Relaxed surfaces of BiGeO4 (P2/c)

Miller indices refer to the conventional cell with roughly a = 5.0 Å, b = 5.7 Å, c = 5.1 Å, beta = 91.0°. A slab's termination, or an adsorbate's site, needn't be the most stable one. Unless it was free, the lattice is the bulk crystal's, which may come from another functional.

A (001) slab (4 Bi, 4 Ge and 16 O atoms), relaxed in r2SCAN+rVV10 with the first 10 atoms held:
24
Lattice="4.8633 0 0 0 5.586 0 0 0 24.4373" pbc="T T F"
O 3.845 0.488 10.267
O 3.584 3.451 10.634
Bi 2.3 1.679 11.335
Ge 4.731 4.722 11.335
O 1.016 3.451 12.035
O 0.755 0.488 12.402
O 3.581 5.098 12.853
O 3.32 2.135 13.221
Ge 4.468 0.864 13.921
Bi 2.036 3.907 13.921
O 0.576 0.02 7.38
O 0.193 4.317 7.568
O 3.841 1.918 8.062
Bi 2.871 3.698 8.578
Ge 0.188 0.981 8.952
O 1.355 2.257 9.426
O 1.104 5.217 9.961
O 0.694 2.031 14.795
O 4.645 5.139 15.135
O 2.694 3.389 16.179
Ge 3.825 4.685 16.711
Bi 1.193 2.02 16.936
O 3.161 0.619 17.158
O 0.204 3.867 17.586
